Relaxed structures: Pa-3 SrN2O6(111) on Cmc21 Zn2PN3(100)

1 cell of SrN2O6(111) on 4 of Zn2PN3(100), with [1-10] along [010]; the film is strained by +4.6% and +0.1% in the plane and −0.9% along its normal. The learned potential PET-MAD placed the film on the substrate, for up to three pairs of terminations. DFT then relaxed up to 6 Å on each side of the interface, with the rest of the substrate held and the rest of the film rigid, and the same atoms of each slab alone.

The interface (N136O120P32Sr20Zn64), relaxed in r2SCAN+rVV10:
372
Lattice="0 10.8756 0 -9.8398 -5.4378 0 0 0 53.76" pbc="T T F"
N -7.852 -3.794 6.56
Zn -9.748 -3.486 6.647
Zn -7.286 -1.951 6.649
N -5.393 -1.643 6.561
N -7.852 1.644 6.56
N -2.932 1.644 6.56
Zn -9.748 1.952 6.647
Zn -4.828 1.952 6.647
Zn -7.286 3.486 6.649
Zn -2.366 3.486 6.649
N -5.393 3.795 6.561
N -0.473 3.795 6.561
N -2.932 7.082 6.56
Zn -4.828 7.389 6.647
Zn -2.366 8.924 6.649
N -0.473 9.233 6.561
P -4.986 -0.88 7.911
N -8.19 -0.649 7.931
N -3.27 -0.649 7.931
N -5.73 0.652 7.929
N -0.81 0.652 7.929
P -7.446 0.882 7.911
P -2.526 0.882 7.911
P -4.986 4.558 7.911
P -0.066 4.558 7.911
N -8.19 4.788 7.931
N -3.27 4.788 7.931
N -5.73 6.09 7.929
N -0.81 6.09 7.929
P -7.446 6.32 7.911
P -2.526 6.32 7.911
P -0.066 9.996 7.911
N -7.843 -3.79 9.289
N -5.383 -1.648 9.288
N -7.843 1.648 9.289
N -2.923 1.648 9.289
N -5.383 3.79 9.288
N -0.463 3.79 9.288
N -2.923 7.086 9.289
N -0.463 9.228 9.288
Zn -9.835 -3.583 9.512
Zn -7.375 -1.854 9.512
Zn -9.835 1.855 9.512
Zn -4.915 1.855 9.512
Zn -7.375 3.583 9.512
Zn -2.455 3.583 9.512
Zn -4.915 7.293 9.512
Zn -2.455 9.021 9.512
Zn -4.925 -0.867 11.061
Zn -7.383 0.866 11.061
Zn -2.463 0.866 11.061
Zn -4.925 4.571 11.061
Zn -0.005 4.571 11.061
Zn -7.383 6.304 11.061
Zn -2.463 6.304 11.061
Zn -0.005 10.009 11.061
N -7.85 -1.066 11.265
N -2.93 -1.066 11.265
N -5.39 1.066 11.265
N -0.47 1.066 11.265
N -7.85 4.371 11.265
N -2.93 4.371 11.265
N -5.39 6.504 11.265
N -0.47 6.504 11.265
N -8.201 -3.363 12.609
N -5.741 -2.075 12.609
P -7.442 -1.851 12.609
P -4.982 1.851 12.609
P -0.062 1.851 12.609
N -8.201 2.075 12.609
N -3.281 2.075 12.609
N -5.741 3.363 12.609
N -0.821 3.363 12.609
P -7.442 3.587 12.609
P -2.522 3.587 12.609
P -4.982 7.289 12.609
P -0.062 7.289 12.609
N -3.281 7.513 12.609
N -0.821 8.8 12.609
P -2.522 9.025 12.609
N -7.85 -1.066 13.953
N -2.93 -1.066 13.953
N -5.39 1.066 13.953
N -0.47 1.066 13.953
N -7.85 4.371 13.953
N -2.93 4.371 13.953
N -5.39 6.504 13.953
N -0.47 6.504 13.953
Zn -4.92 -0.866 14.143
Zn -7.38 0.866 14.143
Zn -2.46 0.865 14.143
Zn -4.92 4.572 14.143
Zn -0.001 4.572 14.143
Zn -7.38 6.303 14.143
Zn -2.46 6.303 14.143
Zn -0.001 10.01 14.143
Zn -7.38 -1.853 15.73
Zn -4.92 1.853 15.73
Zn -0.001 1.853 15.73
Zn -7.38 3.584 15.73
Zn -2.46 3.584 15.73
Zn -4.92 7.291 15.73
Zn -0.001 7.291 15.73
Zn -2.46 9.022 15.73
N -7.85 -3.785 15.92
N -5.39 -1.653 15.92
N -7.85 1.652 15.92
N -2.93 1.653 15.92
N -5.39 3.785 15.92
N -0.47 3.785 15.92
N -2.93 7.09 15.92
N -0.47 9.223 15.92
P -4.982 -0.868 17.264
N -8.201 -0.644 17.264
N -3.281 -0.644 17.264
N -5.741 0.644 17.264
N -0.821 0.644 17.264
P -7.442 0.868 17.264
P -2.522 0.868 17.264
P -4.982 4.57 17.264
P -0.062 4.57 17.264
N -8.201 4.794 17.264
N -3.281 4.794 17.264
N -5.741 6.082 17.264
N -0.821 6.082 17.264
P -7.442 6.306 17.264
P -2.522 6.306 17.264
P -0.062 10.008 17.264
N -7.855 -3.781 18.608
N -5.399 -1.658 18.607
N -7.848 1.652 18.611
N -2.935 1.658 18.608
N -5.392 3.781 18.609
N -0.473 3.784 18.612
N -2.935 7.089 18.612
N -0.475 9.218 18.605
Zn -7.39 -1.849 18.82
Zn -4.927 1.85 18.811
Zn -0.005 1.858 18.807
Zn -7.382 3.58 18.808
Zn -2.461 3.587 18.819
Zn -4.921 7.29 18.808
Zn 0.001 7.288 18.797
Zn -2.465 9.016 18.805
Zn -9.838 4.584 20.347
Zn -4.934 -0.87 20.363
Zn -7.383 0.857 20.383
Zn -2.466 0.861 20.359
Zn -4.918 4.568 20.362
Zn -0.003 4.564 20.387
Zn -7.38 6.303 20.36
Zn -2.462 6.295 20.381
N -0.472 6.498 20.55
N -7.853 -1.078 20.602
N -2.946 -1.078 20.575
N -5.388 1.066 20.582
N -0.475 1.083 20.583
N -7.846 4.365 20.583
N -2.93 4.359 20.601
N -5.39 6.506 20.579
N -8.209 -3.366 21.947
N -5.746 -2.087 21.95
N -8.202 2.058 21.918
N -3.287 2.074 21.949
N -5.753 3.346 21.946
P -0.075 7.262 21.927
N -3.289 7.5 21.947
N -0.828 8.793 21.884
P -2.533 9.023 21.946
P -7.457 -1.833 21.991
P -5 1.818 21.973
P -0.076 1.839 21.972
N -0.824 3.363 21.979
P -7.464 3.574 21.956
P -2.533 3.603 21.989
P -4.997 7.267 21.965
Zn -4.819 -0.804 23.208
Zn -2.382 0.778 23.191
Zn -9.783 4.619 23.166
Zn -4.841 4.643 23.188
Zn -7.324 6.189 23.19
N -7.834 -1.076 23.347
N -2.902 -1.074 23.301
Zn -9.764 -0.79 23.328
N -5.386 1.032 23.312
N -0.473 1.023 23.3
N -7.887 4.347 23.303
N -2.945 4.376 23.335
Zn -2.4 6.263 23.349
N -5.427 6.474 23.298
N -0.475 6.518 23.266
Zn -7.336 0.825 23.367
O -8.134 1.601 25.219
O -2.459 7.222 25.322
O -0.694 2.71 25.444
O -6.426 2.953 25.38
O -0.484 4.852 25.414
O -4.348 8.318 25.381
N -7.429 2.42 25.865
N -3.314 7.914 25.933
N -0.625 3.781 26.055
O -3.139 0.223 26.982
O -7.801 -3.098 27.124
N -3.85 1.252 27.081
O -3.319 2.383 27.103
O -7.78 2.691 27.051
O -7.808 5.603 27.095
Sr -0.427 6.737 27.08
O -3.095 8.198 27.143
O -5.097 1.139 27.164
N -7.193 6.689 27.179
O -0.667 3.838 27.311
O -5.94 6.687 27.329
Sr -5.477 -1.484 27.407
Sr -0.612 1.173 27.405
Sr -5.432 4.011 27.442
O -3.102 5.379 27.503
O -7.881 -0.197 27.574
O -0.48 9.412 27.594
N -3.15 5.719 28.701
N -8.115 -0.518 28.759
N -0.002 9.344 28.755
O -2.222 6.367 29.226
O -9.147 -0.121 29.33
O -9.616 2.802 29.281
O -7.289 -1.245 29.383
O -9.597 4.965 29.387
O -4.156 5.398 29.399
O -9.814 -2.977 29.625
O -6.832 3.665 29.6
O -4.46 8.293 29.616
O -4.347 -0.417 29.684
O -1.958 1.577 29.714
O -4.955 2.572 29.706
N -4.167 -1.535 30.224
N -6.027 2.946 30.242
N -1.024 2.227 30.259
O -3.687 -1.596 31.382
O -6.302 2.61 31.41
O -1.153 2.632 31.432
O -8.231 -4.161 31.552
O -6.283 -3.188 31.575
O -6.411 5.513 31.577
N -6.972 6.637 31.566
Sr -8.634 -1.507 31.704
Sr -3.716 1.211 31.705
Sr -8.64 3.928 31.705
Sr -3.717 6.649 31.706
O -1.148 5.605 31.833
N -0.467 6.662 31.845
O -1.039 7.782 31.834
O -9.047 1.148 31.859
O -6.298 -0.208 31.984
O -1.135 -0.185 31.999
O -3.745 4.017 32.032
N -1.425 -0.485 33.189
N -6.389 0.18 33.172
N -3.325 3.937 33.214
O -2.475 -0.015 33.718
O -5.44 0.809 33.733
O -7.44 -0.06 33.825
O -3.217 2.808 33.759
O -3.005 4.982 33.833
O -0.677 9.61 33.845
O -7.706 2.878 33.973
O -0.195 3.691 33.959
O -3.27 7.925 33.978
O -8.243 -3.001 34.088
O -7.501 5.05 34.05
O -5.266 7.063 34.079
N -9.291 -2.528 34.618
N -7.391 3.921 34.597
N -4.317 7.688 34.641
O -9.582 -2.828 35.807
O -6.967 3.842 35.779
O -4.433 8.07 35.829
O -1.671 6.715 35.949
O -9.691 0.075 35.974
O -9.563 2.25 35.972
N -0.412 6.637 35.963
Sr -6.997 1.211 36.103
Sr -2.08 3.928 36.102
Sr -6.996 6.649 36.103
Sr -2.075 9.368 36.101
O -4.428 0.167 36.23
N -3.747 1.224 36.242
O -4.319 2.344 36.232
O -2.488 1.148 36.256
O -7.025 -1.421 36.429
O -9.578 5.229 36.381
O -4.415 5.253 36.397
N -9.669 -5.258 37.569
N -6.605 -1.501 37.611
N -4.705 4.952 37.586
O -8.72 -4.629 38.131
O -5.755 5.423 38.115
O -6.497 -2.63 38.156
O -6.285 -0.455 38.23
O -0.88 -0.06 38.222
O -3.957 4.173 38.242
O -3.474 -1.747 38.356
O -6.55 2.487 38.375
O -1.147 2.878 38.37
O -0.941 5.05 38.448
O -8.546 1.625 38.476
O -1.683 7.875 38.485
N -7.597 2.25 39.039
N -0.831 3.921 38.995
N -2.732 8.347 39.016
O -7.713 2.632 40.226
O -0.407 3.842 40.176
O -3.022 8.048 40.204
O -4.951 1.277 40.346
O -3.131 0.075 40.371
N -3.692 1.199 40.36
O -3.003 2.25 40.37
Sr -5.36 -1.51 40.499
Sr -0.437 1.211 40.5
Sr -5.354 3.93 40.498
Sr -0.436 6.649 40.5
O -7.599 -3.094 40.629
O -7.707 5.605 40.628
N -7.027 6.662 40.639
O -5.768 6.586 40.653
O -7.695 -0.185 40.794
O -3.018 5.229 40.778
O -0.465 9.454 40.827
N -7.933 -0.486 41.976
N -3.129 5.588 41.962
N 0 9.4 41.987
O -8.975 -0.068 42.533
O -9.666 2.853 42.544
O -2.2 6.226 42.517
O -7.129 -1.21 42.611
O -9.551 5.024 42.577
O -4.171 5.319 42.599
O -9.738 -2.924 42.848
O -6.744 3.654 42.845
O -4.433 8.276 42.835
O -4.284 -0.448 42.905
O -1.876 1.641 42.982
O -4.922 2.488 42.957
N -4.126 -1.55 43.455
N -0.925 2.243 43.525
N -5.953 2.92 43.502
O -3.663 -1.615 44.618
O -6.217 2.642 44.689
O -0.984 2.582 44.723
Sr -8.464 -1.473 44.819
Sr -8.604 3.974 44.8
Sr -3.603 6.583 44.824
O -8.094 -4.156 45.048
O -1.063 -0.275 45.043
O -6.142 -3.212 45.134
O -6.215 -0.174 45.079
Sr -3.644 1.167 45.073
O -3.562 3.989 45.1
O -6.305 5.5 45.138
N -6.842 6.628 45.112
O -1.15 7.588 45.144
O -8.967 1.365 45.181
O -0.813 5.452 45.158
N -0.367 6.617 45.168
N -1.133 -0.431 46.306
N -6.256 -0.152 46.353
N -3.476 4.03 46.373
O -7.229 -0.693 46.922
O -2.155 -0.089 46.9
O -3.462 5.146 46.934
O -0.15 9.95 46.897
O -5.34 0.388 46.976
O -3.421 2.975 47.003
